Relaxed point defects in AgCuCdSnSe4 (I-4)

Each is one defect in a periodic cell, named by the atoms that it adds and removes. Nearby atoms may have rearranged, and its site needn't be the most stable one. Unless it was free, the lattice is the bulk crystal's, which may come from another functional.

Cu in place of one Se atom (Ag6Cd6Cu7Se23Sn6, charge -3), loosely relaxed in r2SCAN+rVV10:
48
Lattice="2.9121 -8.7363 -6.0811 2.9121 8.7363 -6.0811 8.7363 -2.9121 6.0811" pbc="T T T"
Se 5.46 -1.61 -10.741
Cu 6.074 0.723 -10
Sn 8.388 -0.03 -9.077
Cu 6.038 -3.087 -8.888
Se 4.647 1.273 -7.965
Se 4.506 -4.397 -7.62
Se 7.458 -1.893 -7.386
Ag 3.317 2.845 -6.281
Cd 5.992 -0.139 -6.121
Cd 11.477 -0.053 -6.082
Ag 8.884 -3.309 -5.613
Cd 4.518 -6.155 -5.347
Se 6.953 -4.716 -4.498
Se 4.295 -1.357 -4.478
Se 9.965 -1.287 -4.354
Se 7.398 1.385 -4.407
Se 4.432 4.319 -4.405
Sn 11.619 -3.219 -3.437
Cu 8.648 -5.761 -3.08
Cu 2.847 -5.695 -3.14
Sn 5.813 -2.918 -3.061
Cu 3.047 0.249 -3.11
Cu 8.555 5.783 -3.086
Cu 8.663 0.052 -2.867
Sn 5.874 2.813 -2.904
Se 10.011 -10.179 -1.808
Se 1.632 -1.311 -1.84
Se 7.307 -7.289 -1.726
Se 4.236 -4.408 -1.638
Se 9.976 -4.411 -1.582
Se 10.267 1.343 -1.59
Se 7.204 -1.337 -1.541
Se 4.16 1.591 -1.465
Se 7.449 4.364 -1.484
Ag 0.233 0.364 -0.371
Ag 5.823 -5.902 -0.107
Ag 11.679 -5.751 -0.141
Cd 2.848 -2.791 0.039
Cd 8.712 -2.862 0.057
Ag 5.752 0.249 0.105
Cd 9.246 3.138 0.124
Se 10.205 -7.281 1.518
Se 10.31 -1.344 1.522
Se 7.105 -4.31 1.615
Se 4.376 -1.413 1.646
Se 7.373 1.764 1.557
Sn 8.722 -5.775 2.989
Sn 8.746 0.129 3.012

Cu in place of one Sn atom (Ag6Cd6Cu7Se24Sn5, charge -3), relaxed in r2SCAN+rVV10:
48
Lattice="2.9121 -8.7363 -6.0811 2.9121 8.7363 -6.0811 8.7363 -2.9121 6.0811" pbc="T T T"
Cu 5.896 -2.964 -9.175
Sn 8.733 -0.024 -9.121
Cu 5.821 2.895 -9.106
Se 4.465 -4.277 -7.684
Se 7.187 -1.514 -7.709
Se 4.417 1.537 -7.663
Cd 5.94 -5.939 -6.178
Ag 8.772 -2.963 -6.155
Ag 2.912 -2.924 -6.077
Cd 11.631 -0.033 -6.09
Ag 2.917 8.713 -6.09
Cd 5.948 0.101 -5.979
Ag 8.67 2.842 -6.006
Ag 2.966 3.015 -5.99
Cd 5.705 5.766 -5.987
Se 4.312 -7.216 -4.463
Se 13.179 -4.468 -4.456
Se 7.346 -4.424 -4.467
Se 4.286 -1.387 -4.469
Se 10.091 -1.425 -4.446
Se 7.292 1.49 -4.328
Se 4.39 4.338 -4.339
Cu 8.75 -5.842 -3.064
Sn 11.69 -2.901 -3.057
Cu 8.692 0.037 -3.102
Cu 5.842 2.921 -3.054
Sn 5.794 -2.923 -3.043
Cu 2.984 0.084 -2.981
Sn 11.615 2.901 -2.992
Cu 8.655 5.742 -3.005
Se 10.116 -10.299 -1.665
Se 1.561 -1.369 -1.667
Se 4.438 1.469 -1.747
Se 7.224 4.366 -1.724
Se 7.328 -7.191 -1.631
Se 4.291 -4.449 -1.595
Se 10.143 -4.442 -1.649
Se 7.334 -1.387 -1.638
Se 10.109 1.328 -1.607
Ag 5.744 0.049 -0.068
Cd 8.65 3.009 -0.106
Cd 8.738 -2.901 -0.001
Se 10.244 -7.349 1.634
Se 7.204 -4.313 1.619
Se 4.457 -1.504 1.623
Se 10.274 -1.512 1.634
Se 7.218 1.492 1.591
Sn 8.755 0.025 3.057

Cu in place of one Sn atom (Ag6Cd6Cu7Se24Sn5, charge -2, atomic moments summing to 0.8 μB), relaxed in r2SCAN+rVV10:
48
Lattice="2.9121 -8.7363 -6.0811 2.9121 8.7363 -6.0811 8.7363 -2.9121 6.0811" pbc="T T T"
Cu 5.886 -2.971 -9.172
Sn 8.732 -0.025 -9.123
Cu 5.82 2.898 -9.105
Se 4.468 -4.296 -7.684
Se 7.192 -1.526 -7.699
Se 4.414 1.536 -7.67
Ag 8.776 -2.967 -6.162
Cd 5.932 -5.945 -6.143
Ag 2.919 -2.926 -6.083
Cd 11.635 -0.026 -6.09
Cd 5.927 0.094 -5.981
Ag 8.686 2.838 -6.029
Ag 2.949 3.013 -6.02
Cd 5.725 5.765 -6.002
Se 4.3 -7.228 -4.456
Se 7.352 -4.42 -4.464
Se 4.285 -1.393 -4.467
Se 10.079 -1.421 -4.451
Se 13.191 -4.46 -4.449
Se 4.386 4.319 -4.358
Se 7.278 1.523 -4.339
Cu 8.75 -5.842 -3.063
Cu 8.684 0.048 -3.098
Sn 5.799 -2.922 -3.047
Sn 11.678 -2.906 -3.042
Cu 2.985 0.079 -2.986
Cu 5.84 2.942 -3.025
Sn 11.628 2.91 -3.008
Cu 8.679 5.751 -3.004
Se 10.128 -10.286 -1.658
Se 1.557 -1.38 -1.66
Se 4.421 1.476 -1.747
Se 7.257 4.368 -1.716
Se 7.329 -7.196 -1.633
Se 4.303 -4.45 -1.604
Se 10.139 -4.448 -1.644
Se 7.324 -1.378 -1.637
Se 10.107 1.353 -1.619
Ag 5.729 0.047 -0.07
Cd 8.655 2.997 -0.068
Cd 8.739 -2.898 0.003
Ag 0.008 -0.022 -0.018
Se 10.249 -7.347 1.632
Se 7.204 -4.318 1.62
Se 4.452 -1.512 1.629
Se 10.277 -1.508 1.632
Se 7.208 1.483 1.596
Sn 8.755 0.019 3.05

Cd in place of one Se atom (Ag6Cd7Cu6Se23Sn6, charge +2), relaxed in r2SCAN+rVV10:
48
Lattice="2.9121 -8.7363 -6.0811 2.9121 8.7363 -6.0811 8.7363 -2.9121 6.0811" pbc="T T T"
Cu 5.983 -2.868 -9.056
Sn 8.716 -0.024 -9.136
Cu 5.468 3.285 -8.81
Se 4.369 -4.179 -7.769
Se 4.54 1.436 -7.704
Se 7.423 -1.654 -7.594
Cd 5.927 -5.633 -6.328
Ag 3.012 2.914 -6.158
Cd 11.566 -0.042 -6.061
Cd 5.964 -0.119 -6.043
Cd 5.821 5.852 -6.015
Ag 8.762 -3.243 -5.876
Se 10.072 -1.464 -4.452
Se 4.274 -1.379 -4.468
Se 7.396 1.406 -4.453
Se 13.309 -4.383 -4.395
Se 4.296 4.4 -4.442
Cd 3.714 -7.202 -4.318
Se 7.198 -4.599 -4.33
Cu 2.911 0.046 -3.072
Cu 8.831 -5.894 -3.047
Sn 5.766 -2.881 -3.031
Sn 11.642 -2.913 -3.036
Cu 8.743 0 -3.046
Sn 5.869 2.914 -3.048
Se 10.122 -10.157 -1.712
Se 7.371 -7.238 -1.68
Se 10.119 -4.438 -1.655
Se 7.33 -1.381 -1.66
Se 10.181 1.351 -1.661
Se 4.322 -4.449 -1.562
Se 1.555 -1.357 -1.643
Se 4.33 1.36 -1.644
Se 7.38 4.461 -1.624
Ag 11.38 5.686 -0.242
Ag 5.889 -5.912 -0.037
Ag 11.626 -5.752 0.001
Cd 8.731 -2.889 -0.015
Ag 5.864 0.01 -0.018
Cd 8.865 2.951 -0.028
Se 7.262 1.555 1.54
Se 10.234 -7.302 1.565
Se 7.174 -4.298 1.593
Se 4.494 -1.477 1.62
Se 10.319 -1.49 1.557
Sn 8.795 0.044 2.934
Sn 8.712 -5.773 3.034
Cu 5.831 -2.902 3.012

Cd in place of one Se atom (Ag6Cd7Cu6Se23Sn6, charge -2), relaxed in r2SCAN+rVV10:
48
Lattice="2.9121 -8.7363 -6.0811 2.9121 8.7363 -6.0811 8.7363 -2.9121 6.0811" pbc="T T T"
Cu 5.926 -2.857 -9.111
Sn 8.538 0.14 -8.976
Cu 5.525 3.435 -8.714
Se 4.394 -4.255 -7.895
Se 4.615 1.476 -7.789
Se 7.31 -1.701 -7.507
Cd 5.672 -5.811 -6.227
Ag 3.063 2.897 -6.191
Ag 3.102 -2.953 -6.074
Cd 5.876 -0.101 -6.008
Cd 11.776 -0.124 -5.998
Ag 8.798 2.912 -5.991
Ag 8.749 -3.185 -5.884
Se 9.952 -6.984 -4.536
Se 13.335 -4.32 -4.485
Se 4.085 -1.179 -4.468
Se 4.34 4.426 -4.46
Cd 3.872 -6.838 -4.405
Se 7.446 -4.894 -4.449
Se 10.124 -1.454 -4.419
Se 7.384 1.397 -4.408
Sn 5.868 -2.937 -3.408
Sn 11.68 -2.948 -3.02
Cu 8.731 -0.044 -2.986
Sn 5.837 2.906 -2.994
Cu 8.737 -5.953 -2.765
Cu 2.871 0.045 -2.846
Se 10.179 -10.132 -1.778
Se 7.399 4.504 -1.685
Se 10.208 -4.513 -1.608
Se 4.454 -4.381 -1.567
Se 7.336 -1.466 -1.647
Se 4.348 1.362 -1.564
Se 10.155 1.394 -1.604
Se 1.566 -1.388 -1.492
Se 7.4 -7.307 -1.395
Cd 8.851 -2.869 -0.045
Ag 5.942 -0.054 0.009
Cd 8.758 2.995 0.016
Cd 3.096 -2.891 0.129
Se 10.54 -1.641 1.528
Se 7.243 -4.2 1.628
Se 10.235 -7.196 1.659
Se 4.409 -1.327 1.729
Sn 8.776 0.057 2.63
Cu 5.82 -2.806 2.993
Sn 8.7 -5.702 3.106
Ag 8.671 -2.79 5.915

Cd in place of one Se atom (Ag6Cd7Cu6Se23Sn6, charge -4), relaxed in r2SCAN+rVV10:
48
Lattice="2.9121 -8.7363 -6.0811 2.9121 8.7363 -6.0811 8.7363 -2.9121 6.0811" pbc="T T T"
Cu 5.821 -2.776 -9.263
Sn 8.462 0.036 -9.287
Cu 4.851 3.69 -8.519
Se 4.494 -4.298 -7.928
Se 4.528 1.404 -7.864
Se 7.206 -1.656 -7.601
Cd 11.604 -0.372 -6.394
Ag 3.074 2.967 -6.273
Cd 5.813 -5.899 -6.138
Ag 3.036 -3.122 -6.092
Ag 8.783 -3.069 -6.086
Cd 5.76 -0.124 -6.013
Ag 8.785 2.889 -6.037
Ag 3.973 -7.942 -5.394
Se 13.342 -4.175 -4.65
Se 7.7 -4.855 -4.571
Se 4.027 -1.304 -4.464
Se 4.368 4.476 -4.503
Se 10.077 -1.441 -4.447
Se 7.321 1.351 -4.45
Cd 3.732 -5.483 -4.341
Sn 5.748 -3.213 -3.408
Sn 11.627 -2.998 -3.115
Cu 8.544 -0.159 -2.994
Sn 5.889 2.972 -3.023
Cu 2.846 0.039 -2.908
Cu 8.766 -5.998 -2.785
Sn 11.853 2.91 -2.656
Se 7.206 -1.668 -1.698
Se 4.4 1.378 -1.664
Se 7.514 4.484 -1.696
Se 7.235 -7.362 -1.595
Se 10.214 -4.54 -1.605
Se 9.942 1.242 -1.601
Se 4.108 -4.528 -1.498
Se 1.657 -0.919 -1.104
Cd 8.742 -2.978 0.012
Ag 5.906 -0.096 -0.047
Cd 3.131 -2.686 0.129
Cd 8.801 2.922 0.056
Se 9.928 -7.426 1.331
Se 10.461 -1.589 1.495
Se 7.145 1.583 1.609
Se 7.347 -4.443 1.691
Se 4.635 -1.442 1.844
Sn 8.797 -0.058 2.817
Cu 6.127 -2.895 3.073
Se 7.63 -1.696 4.519

Cd in place of one Se atom (Ag6Cd7Cu6Se23Sn6, charge +1, atomic moments summing to 0.7 μB), relaxed in r2SCAN+rVV10:
48
Lattice="2.9121 -8.7363 -6.0811 2.9121 8.7363 -6.0811 8.7363 -2.9121 6.0811" pbc="T T T"
Cu 5.987 -2.868 -9.088
Sn 8.629 0.029 -9.11
Cu 5.485 3.277 -8.818
Se 4.391 -4.173 -7.821
Se 4.552 1.44 -7.703
Se 7.392 -1.687 -7.568
Cd 5.728 -5.749 -6.238
Ag 3.009 2.905 -6.158
Cd 11.606 -0.054 -6.055
Cd 5.956 -0.132 -6.041
Ag 8.773 -3.207 -5.885
Cd 3.821 -7.031 -4.499
Se 4.275 -1.398 -4.455
Se 4.316 4.397 -4.461
Se 7.216 -4.611 -4.373
Se 13.32 -4.369 -4.419
Se 10.095 -1.46 -4.44
Se 7.382 1.404 -4.444
Cu 2.926 0.059 -3.071
Cu 8.808 -5.89 -3.025
Sn 5.796 -2.912 -3.045
Sn 11.669 -2.914 -3.035
Cu 8.744 -0.005 -3.044
Sn 5.853 2.91 -3.026
Se 10.101 -10.191 -1.732
Se 10.135 -4.438 -1.656
Se 7.324 -1.381 -1.652
Se 10.181 1.361 -1.657
Se 7.397 -7.259 -1.639
Se 4.338 -4.459 -1.564
Se 1.58 -1.363 -1.644
Se 4.305 1.389 -1.619
Se 7.385 4.445 -1.622
Ag 11.44 5.707 -0.247
Ag 5.899 -5.923 -0.024
Ag 11.653 -5.79 -0.015
Cd 8.741 -2.892 -0.018
Ag 5.828 -0.002 -0.009
Cd 8.859 2.945 -0.008
Cd 2.952 -2.874 0.073
Se 7.243 1.551 1.542
Se 10.229 -7.285 1.581
Se 7.183 -4.296 1.595
Se 10.306 -1.483 1.568
Se 4.454 -1.451 1.656
Sn 8.72 -5.762 3.041
Cu 5.799 -2.915 2.99
Sn 8.765 0.043 2.953

Cd in place of one Ag atom (Ag5Cd7Cu6Se24Sn6, charge +1), relaxed in r2SCAN+rVV10:
48
Lattice="2.9121 -8.7363 -6.0811 2.9121 8.7363 -6.0811 8.7363 -2.9121 6.0811" pbc="T T T"
Cu 5.841 -2.907 -9.133
Sn 8.747 -0.032 -9.096
Se 4.422 -4.253 -7.713
Se 7.206 -1.541 -7.708
Se 4.438 1.54 -7.718
Cd 5.865 -5.78 -6.123
Ag 8.712 -2.929 -6.078
Cd 5.817 0.003 -6.065
Cd 11.615 0.047 -6.056
Ag 2.917 2.896 -6.085
Ag 8.716 2.914 -6.085
Cd 5.87 5.783 -6.045
Se 4.318 -7.207 -4.467
Se 13.148 -4.438 -4.466
Se 4.278 -1.404 -4.452
Se 10.094 -1.405 -4.475
Se 4.28 4.41 -4.461
Se 7.352 -4.427 -4.438
Se 7.362 1.4 -4.45
Cu 2.896 -5.82 -3.052
Cu 8.744 -5.826 -3.044
Sn 5.819 -2.903 -3.04
Sn 11.626 -2.873 -3.028
Cu 2.916 0.007 -3.036
Cu 8.729 -0.013 -3.045
Sn 5.825 2.909 -3.047
Sn 11.602 2.901 -3.048
Cu 8.741 5.804 -3.04
Se 4.305 -4.457 -1.651
Se 10.122 -10.239 -1.632
Se 7.325 -7.186 -1.644
Se 10.142 -4.451 -1.65
Se 1.532 -1.401 -1.621
Se 7.333 -1.376 -1.628
Se 10.13 1.349 -1.63
Se 4.316 1.373 -1.634
Se 7.325 4.455 -1.629
Ag 11.636 -5.808 0.002
Cd 8.74 -2.915 -0.018
Ag 5.824 0.003 -0.01
Cd 8.694 2.873 -0.035
Se 10.264 -7.311 1.635
Se 7.193 -4.31 1.613
Se 4.467 -1.506 1.637
Se 10.277 -1.528 1.624
Se 7.199 1.49 1.636
Sn 8.783 0.02 3.02
Cd 8.733 -2.91 6.078

Cd in place of one Sn atom (Ag6Cd7Cu6Se24Sn5, charge -2), relaxed in r2SCAN+rVV10:
48
Lattice="2.9121 -8.7363 -6.0811 2.9121 8.7363 -6.0811 8.7363 -2.9121 6.0811" pbc="T T T"
Cu 5.846 -2.926 -9.132
Sn 8.744 -0.024 -9.111
Cu 5.813 2.906 -9.101
Se 4.452 -4.268 -7.678
Se 7.217 -1.546 -7.713
Se 4.423 1.52 -7.682
Cd 5.864 -5.908 -6.114
Ag 8.743 -2.924 -6.081
Cd 11.644 -0.02 -6.088
Ag 8.729 2.882 -6.087
Ag 2.918 8.727 -6.082
Cd 5.902 0.029 -6.04
Cd 5.746 5.817 -6.036
Se 7.333 -4.422 -4.456
Se 4.282 -1.4 -4.47
Se 7.409 1.373 -4.481
Se 4.238 4.447 -4.485
Se 4.289 -7.232 -4.428
Se 13.198 -4.43 -4.434
Se 10.121 -1.408 -4.435
Cu 8.759 -5.822 -3.071
Sn 11.678 -2.905 -3.054
Cu 8.705 -0.015 -3.069
Sn 5.796 -2.915 -3.042
Cu 2.909 0.015 -3.039
Cd 5.834 2.926 -3.032
Sn 11.603 2.892 -3.014
Cu 8.748 5.804 -3.025
Se 10.163 -10.256 -1.653
Se 7.365 -7.2 -1.654
Se 1.501 -1.383 -1.67
Se 4.292 -4.436 -1.612
Se 10.145 -4.44 -1.647
Se 7.329 -1.393 -1.631
Se 4.281 1.319 -1.612
Se 10.089 1.343 -1.636
Se 7.377 4.507 -1.587
Ag 11.632 -5.834 0.009
Cd 8.739 -2.911 -0.004
Ag 5.801 0.006 -0.004
Ag 11.645 0.026 0.003
Cd 8.725 2.98 -0.039
Se 10.246 -7.342 1.64
Se 7.204 -4.319 1.611
Se 4.454 -1.525 1.641
Se 10.262 -1.507 1.623
Se 7.231 1.506 1.602
Sn 8.772 0.039 3.048

Cd in place of one Sn atom (Ag6Cd7Cu6Se24Sn5, charge -1, atomic moments summing to 0.8 μB), relaxed in r2SCAN+rVV10:
48
Lattice="2.9121 -8.7363 -6.0811 2.9121 8.7363 -6.0811 8.7363 -2.9121 6.0811" pbc="T T T"
Cu 5.836 -2.926 -9.136
Sn 8.745 -0.021 -9.119
Cu 5.813 2.913 -9.096
Se 4.458 -4.28 -7.674
Se 7.215 -1.56 -7.712
Se 4.435 1.522 -7.674
Cd 5.864 -5.916 -6.091
Ag 8.742 -2.93 -6.096
Ag 8.731 2.877 -6.106
Cd 5.904 0.024 -6.024
Cd 5.738 5.822 -6.04
Se 7.335 -4.417 -4.456
Se 4.279 -1.402 -4.473
Se 7.425 1.38 -4.473
Se 4.223 4.439 -4.486
Se 4.277 -7.237 -4.42
Se 13.205 -4.418 -4.435
Se 10.121 -1.424 -4.448
Cu 8.758 -5.817 -3.072
Cu 8.722 -0.025 -3.071
Sn 5.791 -2.915 -3.042
Sn 11.674 -2.912 -3.022
Cu 2.916 0.022 -3.042
Cd 5.832 2.927 -3.011
Sn 11.612 2.897 -3.027
Se 10.165 -10.253 -1.655
Se 7.362 -7.202 -1.657
Se 1.499 -1.383 -1.673
Se 4.29 -4.435 -1.605
Se 10.133 -4.448 -1.637
Se 7.328 -1.388 -1.634
Se 4.278 1.319 -1.612
Se 10.079 1.354 -1.636
Se 7.393 4.516 -1.591
Cd 8.737 -8.749 -0.013
Ag 11.636 -5.836 0.005
Cd 8.736 -2.908 0.012
Ag 0.015 -0.001 -0.012
Ag 5.806 0.008 -0.009
Ag 11.645 0.037 -0.025
Cd 8.717 2.979 -0.015
Se 10.248 -7.346 1.639
Se 7.192 -4.326 1.611
Se 4.445 -1.526 1.633
Se 10.273 -1.498 1.613
Se 7.225 1.503 1.605
Cu 5.84 -2.924 3.044
Sn 8.773 0.033 3.044

Sn in place of one Se atom (Ag6Cd6Cu6Se23Sn7, charge -2), loosely relaxed in r2SCAN+rVV10:
48
Lattice="2.9121 -8.7363 -6.0811 2.9121 8.7363 -6.0811 8.7363 -2.9121 6.0811" pbc="T T T"
Cu 5.982 -2.867 -9.129
Cu 5.641 2.985 -8.939
Se 4.531 -4.235 -7.795
Se 7.34 -1.507 -7.729
Se 4.382 1.496 -7.576
Ag 2.965 -2.968 -6.134
Ag 8.794 -2.897 -6.125
Cd 5.892 -0.109 -6.088
Cd 5.81 -5.836 -6.001
Sn 3.849 -7.09 -4.679
Se 10.161 -1.4 -4.456
Se 7.407 1.376 -4.505
Se 4.386 4.444 -4.504
Se 13.063 -4.585 -4.379
Se 7.444 -4.373 -4.444
Se 4.292 -1.424 -4.438
Sn 5.718 -8.519 -3.227
Cu 8.767 -0.001 -3.061
Sn 5.885 2.899 -3.086
Cu 8.752 -5.832 -3.031
Sn 5.851 -2.935 -3.044
Sn 11.655 -2.917 -3.011
Cu 2.956 0.014 -2.999
Cu 8.698 5.819 -3.017
Se 10.131 -10.316 -1.651
Se 7.328 -1.331 -1.656
Se 10.16 1.365 -1.667
Se 7.411 -7.248 -1.632
Se 4.33 -4.467 -1.632
Se 10.129 -4.434 -1.6
Se 1.535 -1.294 -1.558
Se 4.335 1.461 -1.649
Se 7.385 4.402 -1.616
Ag 5.89 -5.897 -0.071
Cd 8.816 -8.726 0.006
Cd 8.704 -2.864 0
Cd 3.028 -2.815 -0.01
Ag 5.733 -0.028 -0.022
Cd 8.689 2.753 -0.014
Ag 11.431 5.553 -0.004
Ag 11.606 0.06 0.056
Se 7.075 -4.22 1.523
Se 10.31 -7.321 1.648
Se 4.442 -1.465 1.714
Se 10.276 -1.522 1.657
Se 7.167 1.423 1.663
Sn 8.726 -5.7 2.957
Sn 8.777 0.001 3.104

Sn in place of one Se atom (Ag6Cd6Cu6Se23Sn7, charge -1, atomic moments summing to 0.6 μB), relaxed in r2SCAN+rVV10:
48
Lattice="2.9121 -8.7363 -6.0811 2.9121 8.7363 -6.0811 8.7363 -2.9121 6.0811" pbc="T T T"
Cu 5.985 -2.868 -9.092
Cu 5.569 2.993 -8.953
Se 4.52 -4.235 -7.777
Se 7.36 -1.533 -7.681
Se 4.358 1.515 -7.541
Cd 5.78 -5.908 -6.053
Ag 2.97 -2.947 -6.128
Ag 8.802 -2.943 -6.069
Cd 5.906 -0.085 -6.086
Sn 3.848 -7.128 -4.636
Se 7.391 -4.434 -4.466
Se 4.309 -1.424 -4.452
Se 7.421 1.389 -4.493
Se 4.373 4.443 -4.475
Se 13.16 -4.506 -4.379
Se 10.155 -1.406 -4.435
Sn 5.741 -8.565 -3.164
Sn 5.853 -2.947 -3.06
Sn 5.887 2.896 -3.074
Cu 8.7 5.819 -3.058
Cu 8.75 -5.831 -3.044
Sn 11.674 -2.902 -3.001
Cu 2.961 0.018 -3.041
Cu 8.752 -0.008 -3.045
Se 10.092 -10.247 -1.686
Se 4.31 -4.486 -1.659
Se 4.348 1.422 -1.666
Se 10.159 1.387 -1.657
Se 7.407 -7.229 -1.626
Se 10.146 -4.451 -1.628
Se 1.546 -1.364 -1.635
Se 7.328 -1.367 -1.638
Se 7.383 4.421 -1.626
Ag 11.398 5.579 -0.151
Ag 5.88 -5.853 -0.055
Cd 8.772 -8.721 0.028
Cd 3.008 -2.872 -0.001
Cd 8.749 -2.891 -0.016
Ag 5.769 -0.01 -0.013
Cd 8.73 2.855 0.013
Ag 11.589 0.079 0.085
Se 7.164 -4.268 1.585
Se 7.195 1.471 1.628
Se 10.249 -7.251 1.655
Se 4.442 -1.478 1.669
Se 10.264 -1.516 1.652
Sn 8.706 -5.742 3.018
Sn 8.776 0.034 3.078

Sn in place of one Ag atom (Ag5Cd6Cu6Se24Sn7, charge +3), loosely relaxed in r2SCAN+rVV10:
48
Lattice="2.9121 -8.7363 -6.0811 2.9121 8.7363 -6.0811 8.7363 -2.9121 6.0811" pbc="T T T"
Cu 5.851 -2.866 -9.177
Sn 8.775 -0.088 -9.042
Se 4.415 -4.175 -7.75
Se 7.176 -1.543 -7.686
Se 4.469 1.534 -7.728
Cd 5.909 -5.691 -6.226
Sn 2.926 -8.725 -6.074
Ag 8.645 -2.977 -6.063
Ag 2.953 2.872 -6.078
Cd 5.785 -0.003 -6.013
Cd 11.56 0.078 -5.999
Cd 5.964 5.731 -5.972
Se 4.323 -7.199 -4.52
Se 13.156 -4.42 -4.532
Se 10.04 -1.425 -4.494
Se 7.371 1.404 -4.465
Se 4.285 4.408 -4.463
Se 7.315 -4.462 -4.412
Se 4.235 -1.407 -4.406
Cu 2.882 -5.831 -3.094
Cu 8.689 -0.03 -3.057
Sn 5.837 2.896 -3.059
Sn 11.531 2.867 -3.072
Cu 8.747 -5.817 -3.041
Sn 5.815 -2.897 -3.028
Sn 11.585 -2.807 -2.998
Cu 2.9 0.023 -2.995
Cu 8.75 5.783 -2.999
Se 7.333 -7.18 -1.652
Se 4.284 -4.474 -1.68
Se 10.155 -4.455 -1.669
Se 10.155 -10.258 -1.593
Se 1.529 -1.388 -1.561
Se 7.322 -1.38 -1.613
Se 10.14 1.276 -1.639
Se 4.338 1.372 -1.621
Se 7.299 4.456 -1.61
Cd 8.664 2.805 -0.119
Ag 5.799 -5.813 -0.022
Ag 11.632 -5.781 0.005
Cd 8.741 -2.928 -0.035
Ag 5.864 0.039 0.004
Se 10.264 -7.279 1.628
Se 7.176 -4.297 1.61
Se 10.295 -1.553 1.608
Se 4.538 -1.489 1.668
Se 7.218 1.51 1.66
Sn 8.86 0.048 2.964

Sn in place of one Ag atom (Ag5Cd6Cu6Se24Sn7, charge +1), loosely relaxed in r2SCAN+rVV10:
48
Lattice="2.9121 -8.7363 -6.0811 2.9121 8.7363 -6.0811 8.7363 -2.9121 6.0811" pbc="T T T"
Cu 5.838 -2.95 -9.078
Sn 8.769 -0.067 -9.1
Cu 5.795 2.883 -9.135
Se 4.42 -4.269 -7.651
Se 7.23 -1.553 -7.705
Se 4.429 1.544 -7.682
Cd 5.857 -5.824 -6.102
Ag 8.693 -2.949 -6.052
Cd 5.867 0.019 -6.085
Ag 8.735 2.871 -6.109
Cd 5.866 5.748 -6.099
Cd 11.57 -0.015 -6.035
Se 4.328 -1.402 -4.515
Se 4.275 4.445 -4.465
Se 4.315 -7.255 -4.45
Se 7.335 -4.445 -4.429
Se 10.058 -1.427 -4.422
Se 7.359 1.432 -4.44
Se 12.979 -4.503 -4.205
Cu 3.06 0.151 -3.158
Sn 5.853 2.975 -3.051
Cu 8.735 -5.821 -3.035
Sn 5.817 -2.897 -3.047
Cu 8.744 0.047 -3.03
Sn 11.521 -2.874 -2.878
Se 1.772 -1.466 -1.871
Se 10.124 -10.146 -1.706
Se 7.344 -7.223 -1.652
Se 4.334 -4.498 -1.674
Se 7.332 -1.354 -1.652
Se 4.369 1.419 -1.638
Se 10.146 1.411 -1.615
Se 7.346 4.523 -1.631
Se 10.021 -4.464 -1.533
Sn 11.609 5.602 -0.063
Ag 11.608 -5.808 0.023
Cd 8.64 -2.875 0.048
Ag 5.845 -0.006 -0.015
Ag 11.645 0.008 -0.004
Cd 8.698 2.947 -0.026
Se 10.263 -7.389 1.599
Se 7.165 -4.349 1.639
Se 4.457 -1.522 1.583
Se 10.251 -1.482 1.61
Se 7.169 1.545 1.597
Sn 8.751 -5.853 2.993
Cu 5.848 -2.883 3.019
Sn 8.783 0.11 2.981

Sn in place of one Ag atom (Ag5Cd6Cu6Se24Sn7, charge +2, atomic moments summing to 0.7 μB), relaxed in r2SCAN+rVV10:
48
Lattice="2.9121 -8.7363 -6.0811 2.9121 8.7363 -6.0811 8.7363 -2.9121 6.0811" pbc="T T T"
Cu 5.84 -2.911 -9.13
Sn 8.784 -0.062 -9.056
Cu 5.805 2.898 -9.144
Se 4.409 -4.225 -7.703
Se 7.197 -1.537 -7.704
Se 4.445 1.532 -7.716
Cd 5.901 -5.74 -6.172
Ag 8.664 -2.959 -6.083
Ag 2.934 2.882 -6.082
Ag 8.71 2.912 -6.091
Cd 5.818 0.007 -6.05
Cd 11.566 0.045 -6.017
Cd 5.913 5.743 -6.016
Se 4.28 -1.408 -4.453
Se 10.056 -1.436 -4.476
Se 4.276 4.415 -4.461
Se 4.372 -7.179 -4.443
Se 13.068 -4.482 -4.391
Se 7.339 -4.436 -4.421
Se 7.37 1.403 -4.449
Cu 2.944 0.035 -3.057
Sn 5.84 2.919 -3.059
Sn 11.593 2.862 -3.085
Cu 8.74 -5.817 -3.038
Sn 5.821 -2.896 -3.03
Sn 11.564 -2.847 -2.964
Cu 8.726 -0.016 -3.048
Cu 8.746 5.811 -3.04
Se 10.106 -10.181 -1.677
Se 4.307 -4.47 -1.664
Se 1.611 -1.446 -1.687
Se 7.339 -7.181 -1.636
Se 10.104 -4.458 -1.615
Se 7.331 -1.368 -1.624
Se 10.148 1.328 -1.633
Se 4.338 1.38 -1.639
Se 7.317 4.477 -1.63
Cd 8.677 2.856 -0.094
Ag 11.622 -5.791 0.016
Cd 8.707 -2.907 0.002
Ag 5.851 0.024 -0.007
Sn 11.646 5.789 -0.002
Se 10.273 -7.335 1.617
Se 7.182 -4.322 1.622
Se 4.491 -1.492 1.629
Se 10.276 -1.523 1.615
Se 7.195 1.531 1.629
Sn 8.816 0.075 2.967
